Relaxed structures: LuPO4

In LuPO4, a fraction x of the P atoms was replaced by Nb. Every composition used one cell of 12 atoms with 2 of these sites, and the atoms and the lattice relaxed.

LuPO4 (P4/nbm), relaxed in mBEEF (VASP):
{"group": "P4/nbm", "origin": 2, "cell": {"a": 5.358, "c": 4.353}, "sites": [["Lu", "2a", 0.25, 0.25, 0], ["O", "8m", 0.0935, 0.5935, 0.2728], ["P", "2d", 0.25, 0.75, 0.5]]}

LuPO4 (P4/nbm), relaxed in r2SCAN+D3(BJ) (our DFT code):
{"group": "P4/nbm", "origin": 2, "cell": {"a": 5.334, "c": 4.353}, "sites": [["Lu", "2a", 0.25, 0.25, 0], ["O", "8m", 0.092, 0.592, 0.2715], ["P", "2d", 0.25, 0.75, 0.5]]}

Lu2NbPO8 (P-42m), relaxed in PBEsol (our DFT code):
{"group": "P-42m", "cell": {"a": 5.242, "c": 4.809}, "sites": [["Lu", "2e", 0, 0.5, 0], ["Nb", "1b", 0.5, 0.5, 0.5], ["O", "4n", 0.1679, 0.1679, 0.2986], ["O", "4n", 0.3207, 0.3207, 0.7746], ["P", "1c", 0, 0, 0.5]]}

Lu2NbPO8 (P-42m), relaxed in mBEEF (VASP):
{"group": "P-42m", "cell": {"a": 5.292, "c": 4.787}, "sites": [["Lu", "2e", 0, 0.5, 0], ["Nb", "1b", 0.5, 0.5, 0.5], ["O", "4n", 0.1639, 0.1639, 0.2989], ["O", "4n", 0.3227, 0.3227, 0.7719], ["P", "1c", 0, 0, 0.5]]}

Lu2NbPO8 (P-42m), relaxed in r2SCAN+D3(BJ) (our DFT code):
{"group": "P-42m", "cell": {"a": 5.25, "c": 4.806}, "sites": [["Lu", "2e", 0, 0.5, 0], ["Nb", "1c", 0, 0, 0.5], ["O", "4n", 0.1788, 0.1788, 0.2255], ["O", "4n", 0.3333, 0.3333, 0.7001], ["P", "1b", 0.5, 0.5, 0.5]]}

Lu2NbPO8 (P-42m), relaxed in HSE06 (VASP):
{"group": "P-42m", "cell": {"a": 5.298, "c": 4.808}, "sites": [["Lu", "2e", 0, 0.5, 0], ["Nb", "1b", 0.5, 0.5, 0.5], ["O", "4n", 0.1644, 0.1644, 0.3003], ["O", "4n", 0.323, 0.323, 0.7712], ["P", "1c", 0, 0, 0.5]]}

LuNbO4 (P4/nbm), unstable to distortion according to a learned potential, relaxed in mBEEF (VASP):
{"group": "P4/nbm", "origin": 2, "cell": {"a": 5.309, "c": 5.001}, "sites": [["Lu", "2a", 0.25, 0.25, 0], ["Nb", "2d", 0.25, 0.75, 0.5], ["O", "8m", 0.0613, 0.5613, 0.2555]]}

LuNbO4 (P4/nbm), unstable to distortion according to a learned potential, relaxed in r2SCAN+D3(BJ) (our DFT code):
{"group": "P4/nbm", "origin": 2, "cell": {"a": 5.258, "c": 5.022}, "sites": [["Lu", "2a", 0.25, 0.25, 0], ["Nb", "2d", 0.25, 0.75, 0.5], ["O", "8m", 0.0572, 0.5572, 0.2558]]}

LuNbO4 (P4/nbm), unstable to distortion according to a learned potential, relaxed in HSE06 (VASP):
{"group": "P4/nbm", "origin": 2, "cell": {"a": 5.297, "c": 5.034}, "sites": [["Lu", "2a", 0.25, 0.25, 0], ["Nb", "2d", 0.25, 0.75, 0.5], ["O", "8m", 0.0601, 0.5601, 0.2575]]}
